Relaxed structures from a DFT study of a regular Ga-O bond near the interface of amorphous Al2O3 on amorphous In3GaZn2O8

They can include metastable forms and reference structures, such as a clean host or a free molecule. Learned potentials proposed many of the starting structures, and made any amorphous part.

A reaction's end (Al52Ga10H3In30NO158Zn20), relaxed in r2SCAN:
274
Lattice="11 0 0 0 11 0 0 0 26.1985" pbc="T T T"
O 0.361 10.117 0.199
O 7.54 9.46 0.255
In 8.248 3.51 0.363
In 2.531 3.759 0.604
O 5.556 7.135 0.593
Zn 6.919 0.217 0.829
Zn 3.572 0.373 0.785
O 9.26 5.179 0.956
Ga 5.729 5.251 1.041
In 3.49 7.464 1.096
In 9.406 9.147 1.098
O 5.973 3.188 1.151
O 1.347 7.77 1.171
O 3.85 5.219 1.404
In 0.11 6.065 1.415
Zn 0.034 2.478 1.59
O 9.17 2.258 1.707
O 3.288 9.695 1.727
O 3.298 2.073 1.91
Zn 1.353 9.753 1.948
O 1.043 4.007 2.263
O 5.844 0.124 2.448
O 9.45 7.503 2.405
O 0.862 0.833 2.533
O 8.853 10.561 2.558
O 6.548 5.635 2.733
Zn 8.475 5.734 2.661
In 5.327 2.139 2.805
O 3.967 7.277 3.153
Zn 4.114 5.201 3.398
Ga 10.334 0.137 3.484
Ga 2.33 1.576 3.453
Zn 8.867 2.774 3.521
O 0.587 6.542 3.607
O 0.244 9.477 3.612
In 4.308 9.488 3.553
O 7.168 2 3.928
O 9.456 4.546 3.989
Ga 10.205 7.756 4.109
In 7.276 10.72 4.137
O 4.718 3.559 4.21
O 6.176 8.933 4.186
O 3.535 0.397 4.253
In 0.66 4.46 4.307
Zn 2.333 7.153 4.27
In 6.428 6.897 4.545
O 10.066 1.553 4.579
O 2.662 5.321 4.814
O 1.785 2.609 4.876
O 8.553 7.16 5.008
O 2.972 8.742 5.199
Zn 1.204 9.518 5.343
O 8.869 10.196 5.538
In 6.337 2.894 5.629
O 6.869 5.014 5.666
O 6.325 0.506 5.932
O 10.873 8.132 5.882
Zn 4.289 0.526 6.026
In 8.975 5.044 6.035
In 3.189 3.921 6.162
O 0.119 4.864 6.301
O 5.178 6.955 6.257
In 9.208 1.076 6.439
Zn 1.224 1.609 6.508
O 4.529 2.391 6.598
O 8.185 2.98 6.711
In 8.901 8.447 6.818
O 1.267 10.675 6.836
Zn 0.413 6.599 7.046
In 3.912 8.284 7.108
Zn 5.898 5.511 7.307
O 10.672 1.91 7.559
O 9.399 6.479 7.63
O 4.306 10.325 7.586
O 2.151 2.889 7.702
O 1.816 7.791 7.856
O 7.181 8.756 7.947
In 6.445 10.777 7.931
O 4.215 4.749 8.059
Ga 0.989 9.514 8.203
O 8.376 0.542 8.306
In 4.02 2.585 8.69
O 5.992 1.758 8.819
In 7.843 2.808 8.811
O 10.224 9.22 8.784
O 6.89 4.845 8.888
In 0.441 3.07 9.059
Zn 8.691 5.639 9.223
O 4.391 8.084 9.247
O 9.523 3.901 9.643
Zn 2.329 7.508 9.786
O 1.83 9.693 9.848
In 6.616 8.22 9.889
In 3.963 10.152 9.851
O 3.26 1.11 9.966
In 4.89 5.209 10.041
In 9.373 0.084 10.053
O 6.09 10.27 10.12
Ga 10.217 8.101 10.336
O 10.891 1.416 10.406
O 1.886 3.807 10.351
O 8.562 7.255 10.363
O 0.576 6.935 10.601
Zn 1.528 0.487 10.696
O 4.657 3.266 10.693
Zn 6.062 1.489 10.755
O 8.059 1.677 10.761
O 3.254 6.327 11.037
O 6.085 6.533 11.101
Ga 3.02 2.828 11.546
O 9.913 9.565 11.501
In 9.365 2.925 11.755
In 1.445 5.346 11.834
O 3.747 9.581 12.031
Zn 7.953 6.371 12.06
In 4.537 7.558 12.195
O 2.122 1.385 12.336
O 10.981 3.918 12.417
O 5.492 1.24 12.513
O 8.135 4.527 12.505
O 6.284 8.628 12.617
Zn 5.599 10.403 12.844
O 2.924 4.138 12.865
O 10.01 1.462 13.346
Ga 9.911 9.005 13.284
O 8.718 7.576 13.428
Ga 0.848 1.474 13.638
In 2.449 9.413 13.625
O 0.615 8.382 13.732
Ga 5.76 2.393 13.901
O 5.776 4.262 13.866
O 0.861 5.696 13.982
O 3.506 7.371 13.964
Al 10.987 4.207 14.142
Zn 3.991 5.069 14.058
Al 7.616 4.303 14.188
H 3.429 2.544 14.507
O 7.531 2.5 14.536
In 7.1 8.365 14.546
O 1.36 10.953 14.552
O 6.367 10.366 14.702
O 0.954 2.894 14.808
O 9.403 9.95 14.797
H 3.993 1.13 15.046
N 4.222 2.117 14.985
O 9.441 4.517 14.956
Al 0.684 7.092 14.955
In 9.075 1.148 15.207
O 7.308 5.754 15.329
O 3.038 9.331 15.675
O 4.01 5.711 15.925
O 10.157 7.272 15.872
Al 3.63 7.589 15.863
O 5.58 7.61 15.929
Al 8.983 5.933 15.974
O 1.895 6.872 16.185
Al 9.69 9.007 16.306
Al 1.788 10.491 16.264
Al 6.391 10.826 16.346
Al 5.755 5.776 16.356
Al 1.187 2.658 16.609
O 2.824 3.533 16.606
O 8.011 8.447 16.601
O 10.34 2.061 16.71
Al 2.336 5.199 16.74
O 5.644 1.34 16.806
O 8.053 0.202 16.881
O 1.998 1.101 16.907
Al 4.428 2.771 16.867
O 0.256 9.697 16.941
O 5.716 4.099 17.111
O 0.495 4.337 17.128
O 5.527 9.724 17.422
Al 9.745 3.556 17.472
O 8.811 5.106 17.524
Al 6.503 8.164 17.509
H 5.63 1.13 17.764
O 8.014 2.816 17.864
O 3.805 7.73 17.863
O 6.552 6.34 17.97
Al 7.197 4.37 18.098
O 2.578 10.221 18.22
Al 7.926 1.168 18.377
Al 4.08 9.374 18.356
O 4.09 2.063 18.545
O 2.45 5.358 18.492
Al 2.472 1.115 18.747
Al 0.79 9.607 18.682
O 1.335 2.562 18.821
Al 2.667 6.988 18.988
Al 1.043 4.383 19.091
O 6.427 0.58 19.2
O 1.271 7.997 19.204
O 10.11 3.476 19.276
O 6.793 8.486 19.27
O 10.102 9.084 19.303
O 9.294 0.873 19.45
O 10.965 5.74 19.517
O 0.763 0.198 19.571
Al 10.831 1.847 19.594
Al 7.156 6.756 19.704
O 7.429 4.708 19.869
Al 4.963 1.536 20.03
Al 9.369 5.025 20.022
Al 10.602 7.43 19.952
O 8.857 6.79 20.078
O 4.5 9.34 20.152
Al 6.34 9.948 20.317
Al 9.441 10.333 20.313
O 3.263 0.838 20.475
O 3.402 6.792 20.573
O 1.804 4.301 20.902
O 5.882 6.367 20.891
O 5.848 2.807 20.994
O 7.927 10.196 21.104
O 0.403 1.891 21.317
Al 6.064 4.615 21.32
Al 4.801 7.749 21.32
O 5.504 0.33 21.415
Al 0.934 0.18 21.473
Al 3.736 10.412 21.536
Al 2.907 5.487 21.636
O 2.012 9.785 21.565
O 9.738 4.668 21.728
O 0.089 7.414 21.669
O 10.384 10.404 21.774
O 6.147 8.76 21.986
Al 1.358 3.086 22.1
O 4.32 4.561 22.206
Al 6.431 1.633 22.3
Al 1.653 8.142 22.411
Al 0.101 5.747 22.574
O 3.61 8.32 22.587
O 8.113 2.177 22.654
Al 7.533 9.531 22.689
O 7.127 4.79 22.824
O 1.887 6.317 22.805
Al 8.688 3.902 22.909
O 2.748 2.394 23
O 0.649 4.056 23.327
O 3.93 10.89 23.349
O 0.985 0.403 23.469
Al 4.115 3.386 23.516
O 8.966 8.879 23.508
Al 10.44 9.999 23.471
O 7.002 0.048 23.605
O 5.552 2.353 23.697
Al 2.614 0.869 23.908
O 0.717 8.791 23.886
O 10.03 5.899 23.989
O 4.995 6.44 24.034
Al 6.53 5.739 24.223
Al 4.121 7.9 24.209
Al 8.438 1.394 24.258
Al 5.371 10.777 24.384
O 9.252 3.369 24.545
Al 9.272 7.37 24.48
O 9.788 0.312 24.591
O 7.556 7.076 24.836
O 5.375 9.071 24.821
Al 10.947 4.042 24.927
O 3.989 3.396 25.293
O 2.802 8.056 25.348
Al 0.477 0.694 25.373
O 2.299 0.751 25.595
Al 5.649 2.574 25.605
O 6.556 4.583 25.564
Al 1.007 8.439 25.646
O 7.417 1.759 25.666
O 0.356 2.44 25.823
Al 6.544 8.182 25.821
O 5.15 0.75 25.852
O 10.243 7.822 25.87
O 1.022 5.022 25.966

A reaction's end (Al52Ga10H3In30NO158Zn20), relaxed in r2SCAN:
274
Lattice="11 0 0 0 11 0 0 0 26.1985" pbc="T T T"
O 7.549 9.471 0.243
O 0.35 10.068 0.206
In 8.254 3.517 0.395
In 2.564 3.733 0.64
O 5.555 7.16 0.635
Zn 6.953 0.236 0.811
Zn 3.622 0.329 0.776
O 9.239 5.179 1.007
Ga 5.739 5.265 1.046
In 3.477 7.444 1.098
In 9.408 9.111 1.071
O 5.988 3.185 1.151
O 1.326 7.731 1.16
O 3.862 5.207 1.419
In 0.099 6.028 1.409
Zn 0.055 2.412 1.623
O 9.187 2.235 1.711
O 3.282 9.665 1.735
O 3.301 2.025 1.918
Zn 1.347 9.72 1.955
O 1.05 3.965 2.267
O 5.855 0.103 2.426
O 9.447 7.492 2.396
O 0.868 0.785 2.569
O 8.855 10.519 2.566
Zn 8.47 5.723 2.711
In 5.34 2.116 2.788
O 6.537 5.618 2.752
O 3.941 7.251 3.164
Zn 4.119 5.171 3.422
Ga 10.324 0.091 3.509
Ga 2.346 1.533 3.476
Zn 8.867 2.72 3.533
O 0.566 6.499 3.604
O 0.241 9.434 3.621
In 4.288 9.444 3.563
O 7.161 1.957 3.943
O 9.443 4.495 4.009
Ga 10.195 7.729 4.105
In 7.266 10.694 4.144
O 4.707 3.509 4.208
O 6.151 8.919 4.225
O 3.547 0.353 4.277
In 0.645 4.422 4.308
Zn 2.307 7.106 4.27
O 10.043 1.499 4.61
In 6.417 6.872 4.553
O 2.648 5.274 4.821
O 1.77 2.566 4.892
O 8.542 7.119 4.993
O 2.927 8.706 5.204
Zn 1.172 9.494 5.363
In 6.304 2.864 5.63
O 8.851 10.162 5.557
O 6.86 4.977 5.67
O 10.846 8.09 5.887
Zn 4.319 0.476 6.042
O 6.354 0.49 5.997
In 8.959 4.98 6.055
In 3.13 3.876 6.197
O 5.119 6.864 6.212
O 0.108 4.833 6.302
In 9.155 1.032 6.479
Zn 1.154 1.595 6.527
O 4.5 2.349 6.613
O 8.121 2.941 6.748
In 8.879 8.401 6.818
O 1.14 10.659 6.851
Zn 0.377 6.556 7.059
In 3.862 8.196 7.074
Zn 5.863 5.458 7.301
O 10.588 2.023 7.507
O 9.351 6.421 7.646
O 4.316 10.241 7.584
O 2.108 2.83 7.755
O 1.757 7.747 7.863
O 7.136 8.722 7.899
O 4.158 4.694 8.046
In 6.439 10.755 8.009
Ga 0.88 9.457 8.191
O 8.362 0.536 8.398
In 3.991 2.513 8.695
In 7.805 2.79 8.843
O 10.131 9.141 8.775
O 5.959 1.722 8.94
O 6.812 4.856 8.918
In 0.358 3.044 9.098
O 4.388 7.896 9.141
Zn 8.646 5.6 9.257
O 9.447 3.878 9.731
Zn 2.173 7.519 9.83
In 6.532 8.024 9.766
O 1.771 9.627 9.806
In 3.914 10.016 9.771
O 3.294 1.001 9.945
In 4.7 5.29 10.004
In 9.281 0.114 10.204
O 6.065 10.057 10.178
O 10.904 1.333 10.347
Ga 10.081 8.077 10.345
O 1.75 3.86 10.399
O 8.448 7.187 10.421
Zn 1.551 0.45 10.634
O 0.436 6.916 10.632
O 4.536 3.311 10.704
O 7.983 1.743 10.848
Zn 5.964 1.894 10.926
O 3.123 6.367 11.061
O 5.952 6.495 11.176
O 9.805 9.527 11.534
Ga 2.888 2.92 11.569
In 9.201 2.996 11.929
In 1.337 5.407 11.912
O 3.712 9.469 11.869
Zn 7.8 6.436 12.206
Zn 5.676 10.288 12.206
O 2.079 1.403 12.29
In 4.45 7.479 12.332
O 10.823 4.01 12.524
O 5.657 1.128 12.605
O 7.924 4.566 12.697
O 6.204 8.576 12.788
O 2.878 4.206 12.867
O 9.982 1.399 13.275
Ga 9.926 8.954 13.322
H 3.836 0.891 13.418
O 8.659 7.595 13.534
Ga 0.791 1.449 13.586
O 0.634 8.389 13.728
In 2.489 9.537 13.667
O 0.864 5.706 14.044
O 3.38 7.603 14.036
N 3.742 0.285 14.222
O 5.612 3.617 14.239
Ga 6.084 1.733 14.304
Al 7.331 4.135 14.296
Al -0.001 4.22 14.257
Zn 3.844 4.321 14.434
O 7.801 2.417 14.544
H 4.647 10.906 14.512
In 7.127 8.684 14.621
O 1.071 10.929 14.588
O 0.992 2.858 14.764
O 9.349 9.902 14.837
O 6.457 10.684 14.834
H 3.345 0.791 15.008
Al 0.747 7.129 14.988
In 9.233 1.051 15.264
O 9.604 4.438 15.324
O 7.264 5.592 15.392
O 2.874 9.312 15.838
O 4.053 5.758 15.878
O 10.185 7.285 15.881
Al 3.595 7.631 15.877
O 5.61 7.699 15.941
Al 8.954 5.98 15.997
O 5.41 1.598 16.127
Al 1.66 10.505 16.247
O 3.062 3.495 16.294
O 1.909 6.844 16.253
Al 5.751 5.881 16.421
Al 9.708 8.973 16.354
Al 6.287 0.115 16.545
Al 1.265 2.611 16.551
O 8.032 8.466 16.645
O 10.448 2.051 16.732
Al 2.405 5.173 16.706
O 2.115 1.091 16.84
O 8.006 0.351 16.93
Al 4.593 2.889 17.02
O 0.717 4.317 17.041
O 0.196 9.754 17.007
Al 9.809 3.664 17.257
O 5.726 4.23 17.281
O 5.476 9.836 17.433
Al 6.495 8.266 17.517
O 8.898 5.246 17.622
O 8.065 2.936 17.773
O 3.855 7.742 17.883
O 6.605 6.44 17.983
Al 7.28 4.489 18.125
O 2.566 10.277 18.326
Al 7.973 1.317 18.403
Al 4.044 9.404 18.36
O 4.184 2.07 18.504
O 2.579 5.295 18.462
Al 2.56 1.128 18.73
Al 0.819 9.647 18.729
O 1.445 2.566 18.761
Al 2.686 6.963 18.955
O 6.464 0.667 19.116
O 10.232 3.539 19.123
Al 1.104 4.385 19.062
O 1.314 8.018 19.171
O 6.817 8.572 19.265
O 10.137 9.127 19.332
O 9.316 0.978 19.472
Al 10.888 1.901 19.533
O 0.065 5.791 19.458
O 0.737 0.236 19.594
Al 7.21 6.845 19.71
O 7.486 4.766 19.882
Al 9.443 5.065 19.905
Al 10.65 7.467 19.928
Al 5.065 1.589 19.99
O 8.92 6.833 20.045
O 4.519 9.392 20.152
Al 6.366 10.028 20.285
Al 9.478 10.412 20.299
O 3.332 0.923 20.442
O 3.414 6.817 20.555
O 1.842 4.328 20.891
O 5.921 6.431 20.882
O 5.911 2.869 20.98
O 7.953 10.247 21.073
O 0.439 1.95 21.277
Al 6.134 4.674 21.316
Al 4.809 7.804 21.298
O 5.573 0.403 21.37
Al 0.933 0.234 21.488
Al 3.769 10.507 21.488
O 9.828 4.658 21.606
Al 2.933 5.522 21.637
O 0.125 7.465 21.645
O 2.05 9.852 21.559
O 10.387 10.456 21.785
O 6.145 8.819 21.988
Al 1.375 3.129 22.093
O 4.356 4.609 22.209
Al 6.504 1.708 22.308
Al 1.681 8.179 22.395
Al 0.09 5.776 22.511
O 3.604 8.295 22.592
O 8.166 2.304 22.69
Al 7.538 9.597 22.658
O 7.173 4.871 22.831
O 1.869 6.322 22.798
O 2.76 2.446 23.018
Al 8.816 4.112 22.96
O 0.623 4.07 23.332
O 3.977 10.937 23.295
O 1.015 0.459 23.451
Al 4.14 3.433 23.517
O 8.949 8.906 23.486
Al 10.418 10.002 23.458
O 7.014 0.099 23.572
O 5.579 2.41 23.691
O 9.792 5.889 23.762
Al 2.654 0.89 23.89
O 0.728 8.828 23.873
O 4.973 6.431 24.108
Al 6.526 5.761 24.238
Al 4.113 7.903 24.215
Al 8.538 1.516 24.262
Al 9.215 7.377 24.422
Al 5.4 10.796 24.353
O 9.821 0.329 24.589
O 9.332 3.362 24.599
O 5.351 9.095 24.83
O 7.523 7.11 24.855
Al 0.059 3.857 24.963
O 3.998 3.393 25.303
Al 0.532 0.613 25.359
O 2.788 8.036 25.351
O 2.351 0.626 25.568
Al 5.675 2.584 25.591
O 6.575 4.602 25.578
Al 0.998 8.408 25.627
O 7.451 1.785 25.655
O 5.181 0.762 25.832
O 10.242 7.764 25.799
Al 6.518 8.208 25.835
O 0.458 2.339 25.864
O 1.01 4.959 25.967

A reaction's end (Al52Ga10H3In30NO158Zn20), relaxed in r2SCAN:
274
Lattice="11 0 0 0 11 0 0 0 26.1985" pbc="T T T"
O 0.364 10.119 0.203
In 8.29 3.49 0.311
O 7.531 9.434 0.261
In 2.527 3.739 0.603
O 5.564 7.094 0.601
Zn 6.899 0.191 0.835
Zn 3.565 0.363 0.785
Ga 5.731 5.21 1.05
O 9.265 5.17 0.966
In 3.492 7.438 1.106
In 9.402 9.143 1.112
O 5.961 3.164 1.15
O 1.347 7.767 1.19
O 3.849 5.195 1.413
In 0.112 6.057 1.43
Zn 0.031 2.473 1.58
O 9.165 2.251 1.7
O 3.288 9.685 1.729
O 3.293 2.058 1.915
Zn 1.351 9.749 1.953
O 1.04 3.993 2.275
O 9.437 7.496 2.419
O 5.835 0.108 2.458
O 0.856 0.827 2.539
O 8.845 10.557 2.566
O 6.542 5.609 2.748
Zn 8.468 5.718 2.658
In 5.322 2.127 2.809
O 3.967 7.262 3.162
Zn 4.108 5.183 3.403
Ga 10.33 0.135 3.487
Ga 2.324 1.569 3.459
Zn 8.856 2.768 3.51
O 0.58 6.531 3.62
O 0.236 9.472 3.618
In 4.303 9.479 3.557
O 7.163 1.988 3.933
O 9.448 4.535 3.998
Ga 10.197 7.747 4.117
In 7.27 10.71 4.145
O 4.71 3.541 4.219
O 6.17 8.922 4.196
O 3.525 0.386 4.262
In 0.651 4.445 4.316
Zn 2.329 7.14 4.276
In 6.419 6.884 4.548
O 10.055 1.548 4.583
O 2.656 5.309 4.821
O 1.78 2.596 4.888
O 8.545 7.15 5.021
O 2.966 8.731 5.204
Zn 1.199 9.511 5.345
In 6.332 2.885 5.633
O 8.859 10.19 5.551
O 6.859 5.004 5.678
O 6.316 0.499 5.937
O 10.867 8.124 5.891
Zn 4.28 0.521 6.032
In 8.967 5.038 6.04
In 3.183 3.91 6.17
O 0.111 4.853 6.311
O 5.173 6.947 6.265
In 9.203 1.073 6.445
Zn 1.223 1.595 6.521
O 4.527 2.385 6.612
O 8.179 2.973 6.723
In 8.895 8.439 6.822
O 1.267 10.663 6.843
Zn 0.407 6.589 7.051
In 3.906 8.277 7.112
Zn 5.887 5.503 7.317
O 10.671 1.89 7.575
O 9.394 6.473 7.641
O 4.301 10.317 7.592
O 2.147 2.881 7.713
O 1.811 7.781 7.866
In 6.44 10.769 7.931
O 7.176 8.748 7.954
O 4.207 4.746 8.076
Ga 0.983 9.504 8.21
O 8.369 0.536 8.313
In 4.019 2.585 8.703
O 5.986 1.749 8.83
In 7.83 2.803 8.82
O 10.219 9.215 8.796
O 6.879 4.844 8.906
In 0.436 3.068 9.063
Zn 8.682 5.636 9.231
O 4.39 8.076 9.254
O 9.513 3.896 9.649
Zn 2.326 7.501 9.795
In 6.611 8.214 9.892
O 1.826 9.689 9.855
In 3.959 10.144 9.857
O 3.258 1.104 9.974
In 9.373 0.08 10.056
In 4.886 5.211 10.059
O 6.086 10.265 10.123
Ga 10.209 8.095 10.346
O 10.886 1.417 10.421
O 1.871 3.81 10.362
O 8.555 7.245 10.381
O 0.572 6.934 10.615
Zn 1.526 0.486 10.697
O 4.649 3.266 10.706
Zn 6.067 1.443 10.758
O 8.057 1.669 10.769
O 3.251 6.331 11.055
O 6.079 6.543 11.126
O 9.903 9.557 11.512
Ga 3.01 2.832 11.552
In 9.358 2.933 11.749
In 1.44 5.349 11.85
O 3.736 9.586 12.043
Zn 7.938 6.36 12.082
In 4.534 7.566 12.217
O 2.113 1.387 12.341
O 10.959 3.939 12.427
O 5.494 1.235 12.522
O 8.1 4.505 12.523
O 6.263 8.652 12.665
O 2.914 4.135 12.874
Zn 5.567 10.411 12.919
Ga 9.894 8.983 13.289
O 9.989 1.482 13.356
O 8.691 7.566 13.448
Ga 0.833 1.478 13.635
In 2.419 9.404 13.618
O 0.596 8.364 13.737
Ga 5.712 2.394 13.9
O 5.748 4.248 13.894
O 0.864 5.69 14.011
O 3.488 7.367 13.975
Zn 3.957 5.063 14.085
Al 10.974 4.209 14.154
Al 7.595 4.301 14.213
O 1.313 10.941 14.539
H 3.362 2.401 14.583
O 7.487 2.505 14.635
In 7.095 8.412 14.579
O 0.949 2.894 14.808
O 9.375 9.936 14.798
O 6.34 10.401 14.783
N 4.203 2.03 15.021
O 9.425 4.525 14.961
Al 0.675 7.09 14.978
H 4.066 1.024 15.07
In 9.102 1.126 15.223
O 7.288 5.752 15.342
O 3.014 9.337 15.664
O 4.005 5.724 15.938
O 10.143 7.281 15.883
Al 3.618 7.601 15.871
O 5.566 7.63 15.948
Al 8.966 5.947 15.975
O 1.889 6.877 16.208
Al 1.757 10.485 16.25
H 6.637 2.121 16.252
Al 9.665 9.015 16.326
Al 5.746 5.796 16.375
Al 6.398 10.887 16.438
Al 1.193 2.66 16.61
O 2.845 3.53 16.597
O 7.994 8.441 16.621
O 5.959 1.578 16.701
O 10.342 2.075 16.714
Al 2.337 5.194 16.746
O 8.106 0.177 16.913
O 1.967 1.09 16.891
Al 4.455 2.754 16.872
O 0.234 9.7 16.941
O 5.716 4.12 17.128
O 0.508 4.34 17.129
O 5.492 9.774 17.439
Al 9.756 3.57 17.481
O 8.818 5.119 17.526
Al 6.474 8.185 17.519
O 8.03 2.83 17.874
O 3.808 7.747 17.873
O 6.553 6.35 17.98
Al 7.208 4.394 18.108
O 2.553 10.212 18.213
Al 7.911 1.173 18.395
O 4.119 1.933 18.432
Al 4.063 9.392 18.383
O 2.455 5.354 18.497
Al 2.474 1.095 18.72
Al 0.779 9.606 18.68
O 1.35 2.555 18.815
Al 2.662 6.99 18.983
Al 1.046 4.38 19.102
O 6.473 0.519 19.226
O 1.266 7.998 19.201
O 10.129 3.484 19.284
O 6.784 8.491 19.273
O 10.096 9.085 19.304
O 9.292 0.887 19.471
O 10.969 5.741 19.537
O 0.759 0.192 19.58
Al 10.841 1.844 19.595
Al 7.161 6.767 19.71
Al 5.016 1.485 19.926
O 7.443 4.716 19.875
Al 9.375 5.029 20.05
Al 10.606 7.435 19.962
O 8.86 6.796 20.098
O 4.5 9.342 20.169
Al 6.359 9.947 20.33
Al 9.443 10.337 20.32
O 3.303 0.842 20.427
O 3.401 6.791 20.565
O 5.846 2.806 20.919
O 1.81 4.29 20.896
O 5.878 6.365 20.886
O 7.943 10.159 21.13
O 0.409 1.887 21.319
Al 6.06 4.614 21.302
Al 4.791 7.749 21.32
O 5.517 0.33 21.425
Al 0.928 0.174 21.485
Al 3.75 10.45 21.523
Al 2.913 5.479 21.624
O 2.036 9.802 21.578
O 0.108 7.419 21.674
O 9.728 4.66 21.758
O 10.39 10.386 21.781
O 6.143 8.739 21.994
Al 1.368 3.079 22.1
Al 6.395 1.68 22.247
O 4.323 4.542 22.189
Al 1.676 8.139 22.419
Al 0.124 5.747 22.577
O 3.607 8.283 22.605
O 8.089 2.122 22.684
Al 7.544 9.469 22.696
O 7.118 4.752 22.81
O 1.904 6.307 22.798
Al 8.676 3.848 22.915
O 2.755 2.373 22.989
O 0.678 4.059 23.325
O 3.93 10.876 23.349
O 0.978 0.4 23.478
Al 4.109 3.379 23.512
O 8.986 8.84 23.51
Al 10.452 9.97 23.476
O 5.549 2.346 23.676
O 7.013 10.951 23.658
Al 2.613 0.856 23.913
O 0.74 8.783 23.898
O 10.124 5.929 24.025
O 4.997 6.391 24.048
Al 8.327 1.203 24.235
Al 6.537 5.699 24.222
Al 4.113 7.846 24.22
Al 5.357 10.725 24.391
Al 9.289 7.352 24.502
O 9.775 0.273 24.591
O 9.261 3.473 24.553
O 7.564 7.042 24.833
O 5.358 9.024 24.837
Al 10.949 4.1 24.914
O 3.988 3.378 25.288
Al 0.464 0.701 25.369
O 2.8 8.017 25.363
O 2.293 0.756 25.599
Al 5.654 2.562 25.6
O 6.559 4.542 25.56
O 7.415 1.733 25.656
Al 1.01 8.43 25.661
O 5.147 0.727 25.843
O 0.344 2.452 25.814
Al 6.545 8.144 25.827
O 10.243 7.827 25.892
O 1.042 5.028 25.983
